Relaxed structures: Cmc21 Bi2GeO5(100) on P63mc ZnO(11-20)

1 cell of Bi2GeO5(100) on 1 of ZnO(11-20), with [001] along [0001]; the film is strained by +2.1% and −2.9% in the plane and +0.2% along its normal. The learned potential PET-MAD placed the film on the substrate, for up to three pairs of terminations. DFT then relaxed up to 6 Å on each side of the interface, with the rest of the substrate held and the rest of the film rigid, and the same atoms of each slab alone.

The interface (12 Bi, 6 Ge, 58 O and 28 Zn atoms), relaxed in r2SCAN+rVV10:
104
Lattice="5.2019 0 0 0 5.5981 0 0 0 60.48" pbc="T T F"
O 3.242 0.98 7.761
O 0.642 4.628 7.763
Zn 5.065 0.711 8.006
Zn 2.465 4.895 8.009
Zn 2.601 1.911 9.331
Zn 0 3.692 9.33
O 0.631 1.843 9.382
O 3.232 3.761 9.381
O 3.218 0.95 10.979
Zn 5.193 0.916 11.013
O 0.618 4.651 10.98
Zn 2.592 4.683 11.014
O 0.627 1.866 12.602
Zn 2.603 1.866 12.602
Zn 0.002 3.732 12.602
O 3.228 3.732 12.602
Zn 0.002 0.933 14.217
O 3.228 0.933 14.217
O 0.627 4.665 14.217
Zn 2.603 4.665 14.217
O 0.627 1.866 15.834
Zn 2.603 1.866 15.834
Zn 0.002 3.732 15.834
O 3.228 3.732 15.834
Zn 0.002 0.933 17.45
O 3.228 0.933 17.45
O 0.627 4.665 17.45
Zn 2.603 4.665 17.45
O 0.627 1.866 19.066
Zn 2.603 1.866 19.066
Zn 0.002 3.732 19.066
O 3.228 3.732 19.066
Zn 0.002 0.933 20.682
O 3.228 0.933 20.682
O 0.627 4.665 20.682
Zn 2.603 4.665 20.682
O 0.627 1.866 22.298
Zn 2.603 1.866 22.298
Zn 0.002 3.732 22.298
O 3.228 3.732 22.298
Zn 0.004 0.937 23.917
O 3.233 0.924 23.897
O 0.632 4.673 23.898
Zn 2.605 4.66 23.917
O 0.62 1.875 25.536
Zn 2.593 1.86 25.495
O 3.221 3.721 25.535
Zn 5.194 3.736 25.495
O 3.23 0.895 27.078
O 0.629 4.7 27.079
Zn 5.199 0.96 27.172
Zn 2.598 4.635 27.172
Zn 2.562 1.791 28.667
Zn 5.163 3.802 28.667
O 0.604 1.945 28.788
O 3.205 3.648 28.787
O 3.281 0.646 30.081
O 0.68 4.946 30.082
Bi 5.2 1.151 30.93
Bi 2.6 4.442 30.929
O 1.775 0.563 32.395
O 4.372 5.037 32.399
O 3.913 2.362 33.317
O 1.311 3.237 33.317
Ge 2.263 1.723 33.577
Ge 4.864 3.876 33.579
O 2.125 1.156 35.212
O 4.727 4.442 35.215
Bi 4.952 1.242 36.199
Bi 2.351 4.355 36.202
O 3.565 0.046 37.495
O 0.964 2.752 37.48
O 3.564 2.842 37.481
O 0.963 5.554 37.493
Bi 2.351 1.553 38.774
Bi 4.952 4.043 38.772
O 4.586 1.814 39.885
O 1.985 3.785 39.883
O 1.373 0.513 41.413
Ge 4.865 1.046 41.412
Ge 2.264 4.551 41.411
O 3.974 5.083 41.41
O 4.586 1.815 42.939
O 1.985 3.779 42.936
Bi 4.952 4.041 44.047
Bi 2.351 1.555 44.05
O 3.564 0.043 45.329
O 0.963 2.755 45.341
O 3.565 2.845 45.343
O 0.964 5.551 45.328
Bi 4.952 1.244 46.62
Bi 2.351 4.352 46.622
O 2.101 1.217 47.606
O 4.702 4.391 47.608
Ge 2.221 1.73 49.263
Ge 4.823 3.877 49.265
O 3.857 2.378 49.573
O 1.256 3.228 49.578
O 1.674 0.483 50.334
O 4.274 5.123 50.336
Bi 5.064 1.057 51.852
Bi 2.463 4.553 51.857
O 3.199 0.675 52.704
O 0.598 4.938 52.706

The strained slab of Cmc21 Bi2GeO5(100) alone (12 Bi, 6 Ge and 30 O atoms), relaxed in r2SCAN+rVV10:
48
Lattice="5.2019 0 0 0 5.5981 0 0 0 35.84" pbc="T T F"
O 3.198 0.689 6.665
O 0.597 4.913 6.665
Bi 5.091 1.06 7.474
Bi 2.49 4.542 7.475
O 1.674 0.468 9.02
O 4.275 5.134 9.022
O 3.873 2.386 9.756
O 1.273 3.216 9.757
Ge 2.245 1.719 10.075
Ge 4.846 3.882 10.076
O 2.145 1.22 11.738
O 4.746 4.38 11.739
Bi 4.964 1.242 12.708
Bi 2.363 4.355 12.711
O 3.577 0.046 14.004
O 0.976 2.752 13.989
O 3.576 2.842 13.99
O 0.975 5.554 14.002
Bi 2.363 1.553 15.283
Bi 4.964 4.043 15.281
O 4.598 1.814 16.394
O 1.997 3.785 16.392
O 1.385 0.513 17.922
Ge 4.877 1.046 17.921
Ge 2.276 4.551 17.92
O 3.986 5.083 17.919
O 4.598 1.815 19.448
O 1.996 3.779 19.445
Bi 2.363 1.556 20.559
Bi 4.964 4.041 20.556
O 3.576 0.043 21.838
O 0.976 5.551 21.837
O 0.975 2.756 21.85
O 3.577 2.845 21.852
Bi 4.964 1.244 23.129
Bi 2.363 4.352 23.131
O 2.113 1.217 24.115
O 4.714 4.391 24.117
Ge 2.233 1.73 25.772
Ge 4.835 3.877 25.774
O 3.869 2.378 26.082
O 1.268 3.228 26.087
O 1.686 0.483 26.843
O 4.286 5.123 26.845
Bi 5.076 1.057 28.361
Bi 2.475 4.553 28.366
O 3.211 0.675 29.213
O 0.61 4.938 29.215
